Relaxed crystal structures

Ca3AsN (Pm-3m), relaxed in r2SCAN:
{"group": "Pm-3m", "cell": {"a": 4.738}, "sites": [["As", "1a", 0, 0, 0], ["N", "1b", 0.5, 0.5, 0.5], ["Ca", "3c", 0, 0.5, 0.5]]}

Ca3BiN (Pm-3m), relaxed in r2SCAN:
{"group": "Pm-3m", "cell": {"a": 4.885}, "sites": [["Bi", "1a", 0, 0, 0], ["N", "1b", 0.5, 0.5, 0.5], ["Ca", "3c", 0, 0.5, 0.5]]}

Ca3GeO (Pm-3m), relaxed in r2SCAN:
{"group": "Pm-3m", "cell": {"a": 4.704}, "sites": [["Ge", "1a", 0, 0, 0], ["O", "1b", 0.5, 0.5, 0.5], ["Ca", "3c", 0, 0.5, 0.5]]}

Ca6BiAsN2 (Fm-3m), relaxed in r2SCAN:
{"group": "Fm-3m", "cell": {"a": 9.629}, "sites": [["Bi", "4a", 0, 0, 0], ["As", "4b", 0.5, 0.5, 0.5], ["N", "8c", 0.25, 0.25, 0.25], ["Ca", "24d", 0, 0.25, 0.25]]}

Ca2ZnN2 (I4/mmm), relaxed in r2SCAN:
{"group": "I4/mmm", "cell": {"a": 3.572, "c": 12.503}, "sites": [["Zn", "2a", 0, 0, 0], ["N", "4e", 0, 0, 0.1456], ["Ca", "4e", 0, 0, 0.3369]]}

Ca3CTe (Pm-3m), relaxed in r2SCAN:
{"group": "Pm-3m", "cell": {"a": 5.011}, "sites": [["Te", "1a", 0, 0, 0], ["C", "1b", 0.5, 0.5, 0.5], ["Ca", "3c", 0, 0.5, 0.5]]}
